Relaxed surfaces of Ba4Ge3O10 (C2)

Miller indices refer to the conventional cell with roughly a = 10.6 Å, b = 5.9 Å, c = 9.3 Å, beta = 96.6°. A slab's termination, or an adsorbate's site, needn't be the most stable one. Unless it was free, the lattice is the bulk crystal's, which may come from another functional.

A (001) slab (8 Ba, 6 Ge and 20 O atoms), relaxed in r2SCAN:
34
Lattice="5.8632 0 0 -2.9316 5.2597 0 0 0 32.6332" pbc="T T F"
Ba -0.038 4.71 8.115
O 1.611 1.646 8.335
O -1.173 2.385 8.342
O 2.423 4.898 8.83
Ge 0.029 1.286 8.929
Ba 3.075 2.848 10.242
O 0.129 1.709 10.743
O -0.877 4.768 10.685
Ge 1.142 0.58 11.706
O 2.166 1.582 12.683
O 2.96 4.83 12.674
Ba 0.218 3.557 13.047
Ge -2.871 5.164 14.514
O -0.182 1.607 14.75
O 1.638 4.211 15.043
O -1.346 4.485 14.998
Ba 2.945 1.713 15.459
Ba 0.013 3.546 17.174
O 1.586 0.775 17.635
O 4.57 1.049 17.59
O 2.749 3.653 17.883
Ge 0.061 0.096 18.119
Ba 3.15 1.702 19.586
O 0.029 0.43 19.959
O -0.766 3.678 19.95
Ge -1.789 4.679 20.927
O 2.054 0.491 21.948
O 3.061 3.551 21.891
Ba 0.143 2.412 22.391
Ge 2.96 3.973 23.704
O 5.355 0.362 23.804
O 1.759 2.875 24.291
O -1.321 3.614 24.298
Ba 2.894 0.55 24.518

A (111) slab (12 Ba, 9 Ge and 30 O atoms), relaxed in r2SCAN with the first 22 atoms held:
51
Lattice="6.0215 0 0 1.8986 10.8647 0 0 0 29.2426" pbc="T T F"
Ba 4.891 7.078 12.195
O 4.751 1.865 12.273
O 1.576 1.404 12.421
O 6.48 9.216 12.452
O 2.276 6.383 12.596
Ba 2.829 3.6 12.66
Ge 6.099 1.497 13.302
Ba 5.006 10.7 14.199
O 6.423 2.975 14.398
O 5.92 0.21 14.458
O 4.629 5.192 14.578
O 4.752 7.973 14.567
Ba 1.96 8.366 14.719
O 3.606 2.578 15.075
Ge 4.998 3.59 15.297
Ge 4.94 6.659 15.692
O 6.56 6.543 16.306
Ba 2.037 4.413 16.568
O 3.795 10.064 16.646
O 3.626 6.55 16.825
O 6.641 9.604 16.794
O 5.443 3.718 16.969
O 1.641 4.473 7.912
O 4.552 3.924 8.251
Ba 5.845 5.988 8.273
Ge 2.967 4.082 8.929
Ba 5.983 2.485 9.937
O 2.668 2.7 9.971
O 3.234 5.551 10.066
O 7.438 10.619 10.056
O 7.256 7.733 10.198
Ba 2.984 0.165 10.642
O 6.472 5.121 10.705
Ge 1.802 6.202 10.948
Ge 1.673 9.285 11.156
O 3.352 9.127 11.602
Ba 5.955 0.98 17.227
Ge 5.146 9.698 17.716
Ba 2.252 8.165 18.513
O 3.556 0.363 18.65
O 1.893 2.615 18.85
O 4.939 8.356 18.802
O 1.947 5.481 18.93
Ba 5.198 5.609 19.111
O 0.734 0.125 19.5
Ge 2.23 1.005 19.694
Ge 2.101 4.064 20.011
O 3.752 4.028 20.525
O 6.674 4.071 20.941
O 2.78 1.275 21.279
Ba 5.203 2.044 21.302

A (100) slab (8 Ba, 6 Ge and 20 O atoms), relaxed in r2SCAN:
34
Lattice="5.8632 0 0 0 9.3419 0 0 0 25.2058" pbc="T T F"
Ba 3.282 3.238 8.334
O 5.567 7.518 8.63
Ba 2.976 8.223 8.685
O 4.529 1.169 8.879
O 2.193 5.582 8.938
O 1.703 1.269 9.096
O 0.035 3.531 9.095
Ge 0.118 1.725 9.652
Ge 1.072 4.722 9.941
Ge 5.841 7.52 10.314
O 5.863 5.746 10.937
O 1.473 8.123 11.005
O 2.092 3.81 11.053
O 4.453 8.15 11.185
O 5.738 1.681 11.383
Ba 2.92 1.064 11.682
Ba 3.067 6.275 12.16
Ba 0.136 3.683 13.046
Ba 5.851 8.894 13.523
O 2.807 8.277 13.823
O 1.522 1.808 14.021
O 4.404 1.835 14.201
O 5.024 6.148 14.153
O 2.931 4.212 14.269
Ge 2.91 2.438 14.891
Ge 4.003 5.236 15.265
Ge 3.05 8.233 15.553
O 2.966 6.427 16.111
O 4.634 8.689 16.109
O 5.125 4.376 16.268
O 1.597 8.789 16.326
Ba 0.044 1.735 16.521
O 2.635 2.44 16.575
Ba 0.35 6.72 16.872

A (110) slab (12 Ba, 9 Ge and 30 O atoms), relaxed in r2SCAN with the first 17 atoms held:
51
Lattice="6.0215 0 0 -0.9559 9.2928 0 0 0 30.1989" pbc="T T F"
Ba 1.96 8.533 13.013
O 4.752 8.114 13.064
Ba 2.829 3.358 13.439
O 4.751 1.645 13.914
O 1.576 1.308 14.262
O 4.629 5.665 14.382
Ge 4.94 7.484 14.675
Ge 0.078 1.804 14.996
O 0.401 3.624 15.267
O 0.539 7.671 15.271
O 3.626 7.921 15.726
Ge 4.998 4.59 15.771
O 3.606 3.593 16.051
Ba 2.037 5.915 16.505
Ba 3.108 0.76 16.569
O -0.102 1.213 16.621
O 5.443 5.49 17.186
O 1.303 8.058 7.678
Ba 4.973 8.927 8.203
Ba -0.369 3.662 8.551
O 1.388 1.869 8.878
O 4.379 1.584 9.051
O 1.17 5.757 9.301
Ge 1.683 7.551 9.275
Ge 2.861 2.012 9.802
O 3.363 7.587 9.766
O 3.186 3.856 10.008
O 0.473 8.188 10.41
Ge 1.81 4.81 10.668
O 0.438 3.786 11.037
O 2.793 1.464 11.446
Ba 4.91 6.214 11.454
Ba -0.004 1.106 11.661
O 2.311 5.748 12.019
O 1.929 7.776 18.157
Ba 5.128 8.21 18.271
Ba 0.053 3.122 18.587
O 1.993 1.354 18.954
O 4.856 1.04 19.379
O 1.678 5.376 19.575
Ge 2.043 7.175 19.823
Ge 3.339 1.571 20.077
O 3.594 3.405 20.124
O 3.705 7.292 20.309
O 0.601 7.697 20.667
Ge 2.221 4.258 20.931
O 0.751 3.33 21.125
Ba 0.531 0.687 21.553
Ba 5.189 5.629 21.63
O 3.031 1.057 21.68
O 2.787 5.141 22.269

A (221) slab (20 Ba, 15 Ge and 50 O atoms), relaxed in r2SCAN with the first 35 atoms held:
85
Lattice="6.0215 0 0 0.9427 19.5594 0 0 0 29.6911" pbc="T T F"
Ge 4.94 7.254 12.601
Ba 3.108 0.27 12.672
O 5.92 0.693 12.84
O 3.795 10.787 12.77
Ba 1.873 12.565 12.758
O 3.606 3.139 12.912
Ge 4.998 4.175 12.902
O 0.62 10.371 13.017
O 0.539 7.279 13.225
O 3.796 17.254 13.64
O 3.626 7.402 13.729
Ba 1.004 17.671 13.7
Ge 5.143 10.658 13.855
Ba 2.037 5.261 13.957
O 3.673 14.545 14.272
O 5.443 4.674 14.503
O 5.467 12.344 14.592
Ge 3.985 16.224 15.03
Ba 2.152 9.239 15.101
O 1.896 0.197 15.199
Ba 5.996 1.975 15.188
O 4.964 9.663 15.27
O 2.65 12.109 15.341
Ge 4.042 13.145 15.332
O 5.685 19.341 15.446
O 5.604 16.249 15.654
O 1.897 6.664 16.069
Ba 5.127 7.081 16.129
O 2.67 16.372 16.159
Ge 3.245 0.069 16.284
Ba 1.081 14.231 16.386
O 1.774 3.956 16.702
O 4.487 13.644 16.933
O 3.568 1.754 17.022
Ge 2.086 5.634 17.459
O 0.763 12.383 7.957
Ba 4.925 13.881 7.956
O 3.649 11.854 8.398
O 6.358 18.524 8.389
Ge 2.072 12.149 9.043
Ba 4.032 19.263 9.095
O 6.347 15.868 9.369
Ge 6.757 17.634 9.808
O 2.335 13.788 9.926
O 1.753 11.002 10.33
O 2.407 17.642 10.337
O 4.567 1.685 10.421
Ba 5.08 10.823 10.381
Ba 2.858 3.55 10.546
Ge 0.864 14.632 10.532
O 1.546 1.414 10.55
O 5.536 13.53 10.582
O 5.515 17.973 11.036
O 4.754 8.281 11.19
Ge 6.035 1.636 11.378
Ba 2.101 8.76 11.642
Ba 3.944 15.798 11.567
O 4.522 5.558 11.871
O 0.326 3.382 11.991
O 1.282 15.268 12.082
O 0.981 9.184 17.523
Ba 1.289 18.305 17.478
O 3.977 18.552 17.63
O 0.684 1.6 17.694
Ba 5.065 11.047 17.675
Ge 2.152 2.541 17.813
O 3.85 8.791 17.781
O 3.761 5.633 17.914
O 0.641 5.863 18.423
O 0.997 15.848 18.453
Ge 2.358 9.136 18.637
Ba 4.249 15.96 18.594
Ba 5.14 3.7 18.867
O 0.902 13.06 18.99
O 2.636 10.888 19.109
O 2.664 3.126 19.325
Ba 5.608 7.928 19.786
Ge 1.15 14.705 19.823
O 2.072 8.219 20.053
O 5.854 10.72 20.103
Ge 1.323 11.636 20.092
O 2.806 14.762 20.316
O 5.731 14.93 20.737
Ba 4.297 12.945 21.422
O 1.881 12.201 21.595

A (20-1) slab (12 Ba, 9 Ge and 30 O atoms), relaxed in r2SCAN with the first 27 atoms held:
51
Lattice="5.8632 0 0 2.9316 10.1697 0 0 0 31.123" pbc="T T F"
O 5.899 4.494 12.107
Ge 5.912 6.314 12.526
O 4.567 9.622 12.698
Ba 6.068 1.537 12.935
O 7.446 9.53 13.002
O 7.446 6.501 13.322
Ba 3.137 4.324 13.39
O 4.567 6.409 13.626
Ge 5.912 9.717 13.799
O 2.968 1.368 14.218
O 5.025 3.178 15.003
Ba 2.929 8.103 15.069
O 5.633 8.819 15.259
Ge 4.053 1.853 15.561
O 2.702 5.057 15.864
O 5.025 0.529 16.12
Ba 5.861 5.773 16.054
O 2.968 2.339 16.905
Ge 2.98 4.16 17.324
O 7.499 7.468 17.497
Ba 6.068 9.553 17.733
O 4.515 7.375 17.801
O 4.515 4.347 18.121
Ba 6.068 2.17 18.188
O 1.636 4.254 18.425
Ge 2.98 7.563 18.597
O 2.968 9.383 19.016
O 4.426 1.226 8.269
O 1.623 1.402 8.429
Ba 3.221 3.363 8.371
Ge 5.91 1.406 9.122
O 5.677 3.188 9.662
O 2.11 5.134 10.062
Ba 2.918 0.035 10.327
O 5.821 0.278 10.475
Ge 6.908 3.95 10.72
O 5.692 7.315 11.122
O 2.046 2.631 11.333
Ba 2.941 7.815 11.362
O 2.046 1.076 19.79
Ba 5.873 6.062 19.761
O 2.76 6.562 20.001
Ge 3.976 9.927 20.403
O 5.821 3.428 20.648
Ba 2.918 3.672 20.796
O 5.042 8.743 21.061
O 5.677 0.519 21.461
Ge 5.91 2.301 22.001
O 1.623 2.305 22.694
Ba 3.221 0.344 22.752
O 4.426 2.48 22.854

A (112) slab (16 Ba, 12 Ge and 40 O atoms), relaxed in r2SCAN with the first 37 atoms held:
68
Lattice="6.0215 0 0 -1.2684 14.2192 0 0 0 31.5977" pbc="T T F"
Ba -0.059 3.132 12.451
Ge 4.628 13.047 12.628
O 2.753 3.409 12.813
Ba 1.724 10.641 12.772
O 5.131 9.856 12.94
O 0.226 12.749 13.177
O 3.256 6.058 13.605
O 3.313 12.595 13.673
O 0.439 5.473 14.128
O 1.462 8.113 14.459
O 1.576 1.291 14.583
O 4.751 1.775 14.584
Ge 1.831 6.367 14.651
O 1.585 10.763 15.304
Ge 0.078 1.108 15.45
Ba 2.829 3.307 15.485
Ba 4.815 11.09 15.57
Ba 1.839 13.47 15.792
Ge 1.773 9.166 15.97
Ba 4.891 6.76 16.113
O 4.652 13.747 16.154
O 2.276 5.975 16.281
O 3.393 8.867 16.519
O 0.401 2.177 16.947
O 0.459 8.714 17.015
O 3.606 1.592 17.47
O 4.629 4.232 17.8
O 3.474 11.629 17.925
O 0.628 12.113 17.926
Ge 4.998 2.486 17.992
O 4.752 6.882 18.646
Ge 1.976 11.446 18.792
Ba 4.728 13.645 18.827
Ba 1.96 7.209 18.911
Ba 5.006 9.589 19.134
Ge 4.94 5.285 19.311
Ba 2.037 2.879 19.455
O 4.713 9.804 7.899
O 1.523 8.962 8.117
Ba 2.79 10.968 8.676
Ge -0.083 8.978 8.785
Ba 2.949 7.119 9.272
O -0.513 7.417 9.413
O 0.183 10.013 10.333
O 3.351 9.366 10.7
O 4.236 11.971 11.149
O 1.755 5.685 11.169
O 4.539 5.027 11.312
Ge 4.721 10.258 11.317
O 5.705 0.454 11.971
Ge 3.014 4.995 12.135
Ba -0.237 7.13 12.061
Ba 3.041 0.664 12.603
O 1.82 9.78 19.349
O 5.45 2.086 19.599
O 0.622 5.101 19.587
O 2.227 12.487 20.24
O 3.757 4.79 20.439
O -0.621 11.667 20.69
O 1.5 0.028 21.054
Ge 0.764 12.521 21.323
O 1.666 2.744 21.856
Ba 5.032 2.883 22.21
Ge 1.848 1.124 22.514
O 3.54 0.914 22.859
O 1.264 12.235 22.92
Ba 3.733 13.05 22.977
O 0.448 0.868 23.495

A (40-1) slab (20 Ba, 15 Ge and 50 O atoms), relaxed in r2SCAN with the first 43 atoms held:
85
Lattice="5.8632 0 0 2.9316 18.8075 0 0 0 31.0961" pbc="T T F"
O 5.633 16.637 12.429
Ba 2.929 17.377 12.43
O 4.567 7.539 12.515
Ba 3.137 5.463 12.818
Ge 6.984 13.461 12.954
Ba 6.068 2.652 13.089
O 1.636 0.576 13.392
Ba 2.929 9.546 13.477
O 5.633 10.286 13.478
O 4.515 0.565 13.71
O 2.093 12.323 13.831
O 5.899 14.274 14.129
Ge 5.912 16.141 14.069
Ge 2.98 0.949 14.432
O 2.968 2.816 14.373
O 5.025 4.767 14.67
O 7.446 16.525 14.792
O 2.702 6.803 15.024
Ba 5.861 7.544 15.025
O 4.567 16.514 15.109
Ba 3.137 14.437 15.412
Ge 4.053 3.628 15.548
Ba 6.068 11.627 15.684
O 1.636 9.551 15.987
O 2.702 0.453 16.073
Ba 2.929 18.52 16.072
O 4.515 9.539 16.304
O 5.025 2.49 16.426
O 2.968 4.441 16.724
Ge 2.98 6.308 16.664
Ge 2.98 9.923 17.027
O 2.968 11.79 16.967
O 5.025 13.741 17.265
O 4.515 6.692 17.386
O 2.702 15.778 17.618
Ba 5.861 16.519 17.619
O 1.636 6.68 17.704
Ba 6.068 4.604 18.007
Ge 4.053 12.603 18.143
Ba 3.137 1.794 18.278
O 7.499 18.525 18.581
Ba 5.861 8.687 18.666
O 2.702 9.428 18.667
Ba 3.229 3.334 8.226
O 4.436 1.239 8.617
O 1.632 1.409 8.723
Ge 5.924 1.621 9.392
O 5.722 3.485 9.458
O 2.174 5.444 9.477
O 5.559 7.541 9.841
Ba 3.043 8.265 10.034
Ge 1.078 4.443 10.358
Ba 2.915 0.623 10.93
O 4.534 10.403 10.876
Ba 3.302 12.57 10.884
O 5.816 0.881 10.991
O 2.08 3.264 11.218
O 1.692 10.45 11.174
Ge 5.913 7.13 11.462
O 5.982 5.265 11.63
Ge 5.96 10.743 11.821
O 5.915 12.616 11.782
O 1.592 7.551 12.177
O 8.104 14.544 12.176
O 5.173 11.521 18.92
O 4.523 18.513 18.919
O 2.983 13.449 19.314
Ge 3.028 15.321 19.276
O 5.982 1.992 19.466
Ge 0.05 0.127 19.634
O 2.08 3.993 19.878
O 4.624 15.614 19.922
O 5.816 6.376 20.105
Ba 2.915 6.633 20.167
Ba 6.234 13.495 20.212
O 7.465 15.661 20.22
Ge 1.078 2.814 20.738
Ba 5.975 17.8 21.062
O 8.49 18.523 21.255
O 2.174 1.813 21.619
O 5.722 3.772 21.638
Ge 5.924 5.636 21.704
O 1.632 5.848 22.373
O 4.436 6.018 22.479
Ba 3.229 3.923 22.87
